Relaxed surfaces of Y2PbO2 (I4/mmm)

Miller indices refer to the conventional cell with roughly a = 3.8 Å, c = 14.0 Å. A slab's termination, or an adsorbate's site, needn't be the most stable one. Unless it was free, the lattice is the bulk crystal's, which may come from another functional.

A (103) slab (10 O, 5 Pb and 10 Y atoms), relaxed in r2SCAN+rVV10:
25
Lattice="3.8069 0 0 -1.9034 9.0486 0 0 0 28.5889" pbc="T T F"
O 1.903 2.658 7.504
Y 0 3.512 8.196
Y 1.903 0.661 8.504
Pb 1.903 6.478 8.516
O 0 1.519 9.098
O 1.903 0.419 10.643
Pb 1.903 4.361 11.139
Y 0 1.287 11.373
Y 0 7.371 11.427
O 1.903 8.25 12.12
O 0 6.983 13.585
Pb 1.903 1.841 14.294
Y 0 4.872 14.29
Y 1.903 7.859 14.299
O 1.903 5.749 15.004
O 0 4.481 16.469
Y 0 2.396 17.216
Y 1.903 5.361 17.162
Pb 0 8.371 17.45
O 1.903 3.264 17.946
O 0 2.164 19.491
Y 1.903 3.022 20.085
Pb 0 6.254 20.073
Y 0 0.171 20.393
O 1.903 1.025 21.085

A (105) slab (24 O, 12 Pb and 24 Y atoms), relaxed in r2SCAN+rVV10:
60
Lattice="7.6138 0 0 -1.9034 11.8257 0 0 0 28.8577" pbc="T T F"
Pb 7.526 0.068 7.929
O 1.859 5.278 8.165
O 5.741 5.365 8.255
Y 1.807 3.12 8.57
Y 5.785 3.171 8.6
Y 3.764 5.882 9.075
Y 0.036 5.993 9.149
O 3.788 3.635 9.241
Pb 5.398 9.161 9.286
O 0.006 3.824 9.484
Pb 2.112 8.653 9.976
O 1.876 2.185 10.514
O 5.719 2.206 10.527
Y -0.052 11.79 10.776
Y 3.824 11.812 10.826
Y 3.795 2.841 11.443
Y -0.006 2.871 11.543
O 3.781 0.61 11.578
O 0.002 0.663 11.716
Pb 1.997 5.857 12.06
Pb 5.656 5.696 12.198
O -0.022 10.835 12.721
O 3.817 10.888 12.791
Y 0.018 8.629 12.975
Y 3.8 8.663 12.983
Y 1.88 11.533 13.659
Y 5.723 11.54 13.728
O 1.898 9.328 13.866
O 5.718 9.32 13.852
Pb 5.612 2.705 14.375
Pb 2.002 2.564 14.482
O -0.007 7.774 15.006
O 3.812 7.767 14.992
Y -0.013 5.555 15.13
Y 3.831 5.561 15.199
Y 1.91 8.432 15.874
Y 5.693 8.465 15.883
O 1.893 6.207 16.066
O 5.733 6.259 16.137
Pb 0.054 11.399 16.66
Pb 3.714 11.238 16.798
O -0.002 4.606 17.141
Y 0.006 2.398 17.315
O 3.833 4.659 17.28
Y 3.819 2.428 17.415
Y 1.886 5.282 18.031
Y 5.762 5.304 18.081
O 1.895 3.063 18.331
O 5.737 3.084 18.344
Pb 3.598 8.442 18.882
O -0.006 1.445 19.373
O 3.826 1.634 19.617
Pb 0.313 7.933 19.571
Y 5.675 11.102 19.709
Y 1.946 11.212 19.783
Y 1.829 2.098 20.257
Y 5.807 2.149 20.288
O -0.031 11.73 20.603
O 3.851 11.817 20.693
Pb 0.087 5.201 20.929

A (101) slab (16 O, 8 Pb and 16 Y atoms), relaxed in r2SCAN+rVV10:
40
Lattice="3.8069 0 0 0 14.5455 0 0 0 29.9968" pbc="T T F"
O 0 10.379 8.401
O 1.903 3.856 8.538
Pb 0 14.227 8.474
Y 1.903 11.414 8.685
Y 0 4.725 9.067
Y 1.903 2.071 9.971
Y 0 8.996 10.167
O 0 3.064 10.374
O 1.903 10.087 10.368
Pb 1.903 6.333 11.394
Pb 0 13.489 11.49
O 1.903 2.425 12.18
O 0 9.663 12.232
Y 1.903 10.726 12.543
Y 0 3.531 12.568
Y 1.903 0.851 13.759
Y 0 8.067 13.793
O 0 1.928 14.074
O 1.903 9.166 14.082
Pb 0 12.568 14.922
Pb 1.903 5.265 15.075
O 1.903 1.36 15.922
O 0 8.667 15.914
Y 0 2.436 16.238
Y 1.903 9.766 16.204
Y 1.903 14.301 17.429
Y 0 7.107 17.454
O 0 0.863 17.817
O 1.903 8.17 17.765
Pb 1.903 4.344 18.507
Pb 0 11.499 18.603
O 1.903 0.223 19.623
O 0 7.746 19.629
Y 1.903 8.837 19.829
Y 0 1.216 20.026
Y 1.903 13.108 20.93
Y 0 6.419 21.311
Pb 1.903 3.605 21.523
O 0 13.977 21.459
O 1.903 7.454 21.596

A (102) slab (28 O, 14 Pb and 28 Y atoms), relaxed in r2SCAN+rVV10:
70
Lattice="3.8069 0 0 0 31.9405 0 0 0 27.0124" pbc="T T F"
O 0 27.272 7.114
Y 1.903 28.262 7.546
O 0 12.011 7.752
Y 1.903 12.844 8.406
Pb 0 30.879 8.557
Y 0 25.682 8.711
Y 0 10.078 9.04
O 1.903 18.866 9.109
O 1.903 26.762 9.057
O 1.903 3.169 9.168
Pb 1.903 22.732 9.39
O 1.903 11.027 9.467
Pb 1.903 7.03 9.574
Y 0 19.839 9.624
Y 0 4.07 9.714
Y 1.903 1.268 10.312
Y 1.903 17.118 10.483
O 0 26.043 10.823
O 0 2.213 10.881
Pb 0 14.228 10.901
O 0 18.099 10.939
O 0 10.297 11.179
Y 1.903 27.032 11.343
Pb 0 29.879 11.49
Y 1.903 11.28 11.748
Y 0 24.148 12.02
Y 0 8.35 12.285
Pb 1.903 21.22 12.32
O 1.903 25.202 12.534
O 1.903 1.209 12.567
Pb 1.903 5.345 12.573
O 1.903 17.249 12.674
O 1.903 9.361 12.811
Y 0 2.218 13.117
Y 0 18.251 13.182
Y 1.903 15.322 13.83
Y 1.903 31.356 13.896
O 0 24.212 14.201
O 0 16.324 14.339
O 0 0.424 14.445
Pb 0 28.229 14.44
O 0 8.371 14.478
Pb 0 12.353 14.693
Y 1.903 25.223 14.727
Y 1.903 9.426 14.993
Y 0 22.294 15.264
Pb 1.903 3.694 15.523
Y 0 6.541 15.669
O 1.903 23.277 15.833
O 1.903 15.475 16.074
Pb 1.903 19.346 16.112
O 1.903 31.36 16.131
O 1.903 7.531 16.19
Y 0 16.455 16.529
Y 0 0.365 16.7
Y 1.903 29.504 17.299
Y 1.903 13.735 17.388
Pb 0 26.543 17.439
O 0 22.546 17.546
Pb 0 10.841 17.623
O 0 30.404 17.844
O 0 14.708 17.904
O 0 6.811 17.956
Y 1.903 23.496 17.972
Y 1.903 7.891 18.301
Pb 1.903 2.695 18.456
Y 0 20.729 18.606
O 1.903 21.563 19.26
Y 0 5.311 19.467
O 1.903 6.302 19.899

A (001) slab (16 O, 8 Pb and 16 Y atoms), relaxed in r2SCAN+rVV10 with the first 16 atoms held:
40
Lattice="7.6138 0 0 0 7.6138 0 0 0 26.947" pbc="T T F"
Pb 0 0 12.278
Pb 3.807 0 12.278
Pb 0 3.807 12.278
Pb 3.807 3.807 12.278
Y 1.903 1.903 14.669
Y 5.71 1.903 14.669
Y 1.903 5.71 14.669
Y 5.71 5.71 14.669
O 1.903 0 15.787
O 5.71 0 15.787
O 0 1.903 15.787
O 3.807 1.903 15.787
O 1.903 3.807 15.787
O 5.71 3.807 15.787
O 0 5.71 15.787
O 3.807 5.71 15.787
Y 0 0 7.845
Y 3.807 0 7.844
Y 0 3.807 7.846
Y 3.807 3.807 7.845
O 1.904 0 8.842
O 5.71 0 8.842
O 0 1.903 8.844
O 3.807 1.903 8.842
O 1.903 3.807 8.844
O 5.71 3.807 8.844
O 0 5.71 8.844
O 3.807 5.71 8.842
Y 1.904 1.903 10.079
Y 5.71 1.903 10.079
Y 1.904 5.711 10.079
Y 5.71 5.711 10.079
Y 0 0 16.897
Y 3.807 0 16.858
Y 0 3.807 16.885
Y 3.807 3.807 16.897
Pb 2.093 1.714 19.121
Pb 5.521 5.9 19.121
Pb 5.044 1.238 19.963
Pb 2.569 6.376 19.963
